Relaxed surfaces of Na2Sn2S3 (Cm)

Miller indices refer to the conventional cell with roughly a = 6.9 Å, b = 11.9 Å, c = 9.1 Å, beta = 102.7°. A slab's termination, or an adsorbate's site, needn't be the most stable one. Unless it was free, the lattice is the bulk crystal's, which may come from another functional.

A (001) slab (8 Na, 12 S and 8 Sn atoms), relaxed in r2SCAN with the first 11 atoms held:
28
Lattice="6.8667 0 0 -3.3675 5.9843 0 0 0 30.0353" pbc="T T F"
S 1.049 1.794 12.262
S 4.437 0.148 12.41
S -2.047 3.94 12.41
Na 2.291 3.919 13.539
Sn 5.76 1.96 13.747
Sn -1.117 5.981 13.747
Sn 3.474 2.177 16.288
Sn 0.194 4.095 16.288
S 4.445 0.199 17.52
S -2.006 3.972 17.52
S 1.407 2.407 17.791
Sn 4.514 3.861 7.329
Sn 1.151 5.828 7.329
S 5.421 1.86 8.69
S -1.037 5.637 8.69
S 2.393 4.092 8.805
Na 0.035 0.059 10.246
Na 3.224 1.823 10.254
Na 0.008 3.704 10.254
Na 2.251 0.1 19.127
Na -1.017 2.011 19.127
Na 2.593 4.435 19.141
S 0.072 0.124 21.23
S 4.026 2.419 21.312
S 0.134 4.695 21.312
Na 1.398 2.39 21.917
Sn 4.826 0.413 22.695
Sn -2.007 4.408 22.695

A (021) slab (12 Na, 18 S and 12 Sn atoms), relaxed in r2SCAN with the first 14 atoms held:
42
Lattice="6.9323 0 0 1.5263 10.6749 0 0 0 28.8182" pbc="T T F"
S 5.834 7.001 12.34
Na 6.723 4.331 12.779
Sn 8.065 8.239 12.893
S 1.262 2.007 13.521
S 2.368 6.121 13.657
Sn 3.633 10.376 14.267
Na 3.487 3.284 14.375
Sn 4.599 7.107 14.589
S 4.355 0.564 15.193
S 5.544 4.792 15.381
Na 6.723 2.212 15.953
Sn 7.099 9.195 16.036
Na 1.073 5.854 16.09
S 2.416 10.381 16.478
S 2.428 10.32 7.601
Na 3.682 7.842 7.985
Sn 2.951 0.883 8.267
S 4.73 5.407 8.581
S 5.85 9.514 8.871
Sn 5.545 3.197 9.225
Na 6.86 6.682 9.532
Sn 8.067 10.552 9.748
S 0.898 4.032 10.3
S 2.057 8.141 10.534
Na 3.315 5.539 10.936
Sn 2.135 2.034 11.063
Na 4.52 9.174 11.224
S 4.361 3.024 11.626
S 2.407 3.729 17.262
Na 3.263 1.042 17.726
Sn 4.643 4.823 17.773
S 6.322 9.458 18.535
S 5.848 2.748 18.593
Sn 7.094 7.113 19.141
Na 1.726 10.638 19.131
Sn 1.188 3.67 19.594
S 2.371 7.908 20.198
S 2.098 1.45 20.36
Sn 3.767 5.923 20.546
Na 4.584 9.486 20.659
Na 4.393 2.673 20.903
S 5.825 7.054 21.316

A (201) slab (16 Na, 24 S and 16 Sn atoms), relaxed in r2SCAN with the first 28 atoms held:
56
Lattice="11.8554 0 0 5.9277 10.3942 0 0 0 24.4167" pbc="T T F"
Na 11.855 3.876 10.37
Sn 3.983 4.023 10.53
Sn 7.872 4.023 10.53
Na 4.02 0.088 10.621
Na 7.836 0.088 10.621
S 5.928 2.263 10.564
S 8.119 8.38 10.627
S 15.592 8.38 10.627
Na 5.928 10.376 10.825
S 2.172 2.239 10.889
S 9.683 2.239 10.889
Sn 9.955 6.695 11.026
Sn 13.755 6.695 11.026
S 11.855 8.418 11.086
Na 5.928 2.073 13.331
S 11.855 0.46 13.525
Sn 1.945 2.22 13.49
Sn 9.911 2.22 13.49
S 9.664 6.578 13.587
S 14.046 6.578 13.587
Na 7.836 8.68 13.581
Na 15.875 8.68 13.581
S 3.756 0.436 13.849
S 8.1 0.436 13.849
Na 11.855 8.573 13.785
Sn 4.028 4.892 13.986
Sn 7.828 4.892 13.986
S 5.928 6.616 14.046
S 11.855 4.218 7.673
S 3.706 0.032 7.776
S 8.149 0.032 7.776
Na 5.928 1.475 7.784
Na 1.94 2.036 7.814
Na 9.915 2.036 7.814
Na 5.928 6.085 7.784
Sn 9.99 5.97 7.941
Sn 13.721 5.97 7.941
S 3.734 4.295 7.972
S 8.122 4.295 7.972
Sn 7.914 8.772 7.988
Sn 15.797 8.772 7.988
S 11.855 0.021 8.145
S 11.855 8.911 16.45
Na 5.928 10.391 16.369
Sn 3.893 0.128 16.542
Sn 7.962 0.128 16.542
Sn 1.83 3.064 16.516
Sn 10.025 3.064 16.516
S 3.698 4.662 16.493
S 8.157 4.662 16.493
Na 9.95 6.853 16.549
Na 13.761 6.853 16.549
S 8.066 8.795 16.573
S 15.645 8.795 16.573
Na 5.928 6.966 16.806
S 11.855 4.74 16.897
